Relaxed structures: I4/mmm In(101) on P63/mmc Ti2GaN(10-10)

8 cells of In(101) on 2 of Ti2GaN(10-10), with [10-1] along [1-210]; the film is strained by +3.9% and +0.1% in the plane and −3.2% along its normal. The learned potential PET-MAD placed the film on the substrate, for up to three pairs of terminations. DFT then relaxed up to 6 Å on each side of the interface, with the rest of the substrate held and the rest of the film rigid, and the same atoms of each slab alone.

The interface (Ga20In40N20Ti40), relaxed in r2SCAN+rVV10:
120
Lattice="5.9861 0 0 0 13.2433 0 0 0 38.4" pbc="T T F"
Ga 0.007 9.93 6.585
Ga 3 9.93 6.585
Ti 1.498 7.808 7.432
Ti 4.491 7.808 7.432
Ti 1.502 12.052 7.432
Ti 4.495 12.052 7.432
N 0.002 0.014 8.046
N 2.995 0.014 8.046
N 0.002 6.602 8.048
N 2.995 6.602 8.048
Ti 1.498 1.103 8.963
Ti 4.491 1.103 8.963
Ti 1.499 5.517 8.965
Ti 4.492 5.517 8.965
Ga 1.498 9.933 9.07
Ga 4.491 9.933 9.07
Ga 0.007 3.312 9.658
Ga 3 3.312 9.658
Ti 2.992 7.764 9.872
Ti 5.985 7.764 9.872
Ti 0.001 12.1 9.872
Ti 2.994 12.1 9.872
N 1.498 0.034 10.711
N 4.491 0.034 10.711
N 1.497 6.587 10.71
N 4.49 6.587 10.71
Ga 0.002 9.932 11.536
Ga 2.995 9.932 11.536
Ti 0 1.167 11.574
Ti 2.993 1.167 11.574
Ti 0 5.453 11.573
Ti 2.993 5.453 11.573
Ga 1.496 3.311 12.415
Ga 4.49 3.311 12.415
Ti 1.496 7.78 12.415
Ti 4.49 7.78 12.415
Ti 1.496 12.085 12.415
Ti 4.49 12.085 12.415
N 0 0 13.28
N 2.993 0 13.28
N 0 6.622 13.28
N 2.993 6.622 13.28
Ti 1.497 5.468 14.139
Ti 4.492 5.466 14.139
Ti 1.497 1.144 14.156
Ti 4.492 1.146 14.156
Ga 1.52 9.934 14.166
Ga 4.47 9.934 14.167
Ga 2.994 3.305 14.95
Ga 0.003 3.307 14.967
Ti 0.003 7.769 14.99
Ti 2.995 7.773 14.991
Ti 0.003 12.102 15.007
Ti 2.996 12.092 15.012
N 1.498 6.628 15.867
N 4.495 6.63 15.867
N 1.499 13.221 15.908
N 4.496 13.221 15.907
Ti 0.004 1.171 16.73
Ti 2.998 1.152 16.722
Ti 0.004 5.445 16.706
Ti 2.999 5.458 16.698
Ga 0.011 9.941 16.684
Ga 2.998 9.934 16.811
Ga 1.529 3.306 17.506
Ga 4.466 3.306 17.497
Ti 1.491 7.748 17.607
Ti 4.51 7.753 17.608
Ti 1.49 12.116 17.671
Ti 4.509 12.112 17.672
N 0.009 6.624 18.443
N 2.998 6.617 18.402
N 0.01 0.016 18.469
N 2.998 0.015 18.46
Ti 4.499 1.087 19.341
Ti 1.502 5.571 19.288
Ti 4.498 5.572 19.277
Ti 1.504 1.093 19.37
In 0.016 9.53 19.489
Ga 0.002 3.381 19.738
Ga 3.003 3.347 19.87
In 3.014 8.677 20.104
In 3.008 11.777 20.501
In 0.011 11.992 20.948
In 3.04 5.765 21.782
In 5.947 1.643 21.876
In 0.032 5.613 21.866
In 2.951 1.282 22.017
In 3.127 9.748 22.936
In 4.31 3.568 23.661
In 5.514 7.819 23.802
In 0.262 10.708 23.79
In 1.352 3.849 24.019
In 3.51 12.458 24.132
In 2.491 7.111 24.293
In 0.583 0.466 24.364
In 4.584 0.5 26.628
In 1.591 2.156 26.628
In 4.584 3.811 26.628
In 1.591 5.466 26.628
In 4.584 7.122 26.628
In 1.591 8.777 26.628
In 4.584 10.433 26.628
In 1.591 12.088 26.628
In 2.627 0.489 29.175
In 5.62 2.145 29.175
In 2.627 3.8 29.175
In 5.62 5.455 29.175
In 2.627 7.111 29.175
In 5.62 8.766 29.175
In 2.627 10.422 29.175
In 5.62 12.077 29.175
In 0.675 0.492 31.822
In 3.668 2.148 31.822
In 0.675 3.803 31.822
In 3.668 5.458 31.822
In 0.675 7.114 31.822
In 3.668 8.769 31.822
In 0.675 10.425 31.822
In 3.668 12.08 31.822

The strained slab of I4/mmm In(101) alone (In40), relaxed in r2SCAN+rVV10:
40
Lattice="5.9861 0 0 0 13.2433 0 0 0 24" pbc="T T F"
In 2.645 0.432 6.812
In 5.638 2.088 6.812
In 2.645 3.743 6.812
In 5.638 5.399 6.812
In 2.645 7.054 6.812
In 5.638 8.709 6.812
In 2.645 10.365 6.812
In 5.638 12.02 6.812
In 0.688 0.425 9.457
In 3.682 2.08 9.457
In 0.688 3.736 9.457
In 3.682 5.391 9.457
In 0.688 7.046 9.457
In 3.682 8.702 9.457
In 0.688 10.357 9.457
In 3.682 12.013 9.457
In 4.714 0.429 11.993
In 1.721 2.085 11.993
In 4.714 3.74 11.993
In 1.721 5.395 11.993
In 4.714 7.051 11.993
In 1.721 8.706 11.993
In 4.714 10.362 11.993
In 1.721 12.017 11.993
In 2.756 0.418 14.541
In 5.75 2.074 14.541
In 2.756 3.729 14.541
In 5.75 5.385 14.541
In 2.756 7.04 14.541
In 5.75 8.695 14.541
In 2.756 10.351 14.541
In 5.75 12.006 14.541
In 0.805 0.421 17.188
In 3.798 2.077 17.188
In 0.805 3.732 17.188
In 3.798 5.388 17.188
In 0.805 7.043 17.188
In 3.798 8.698 17.188
In 0.805 10.354 17.188
In 3.798 12.009 17.188
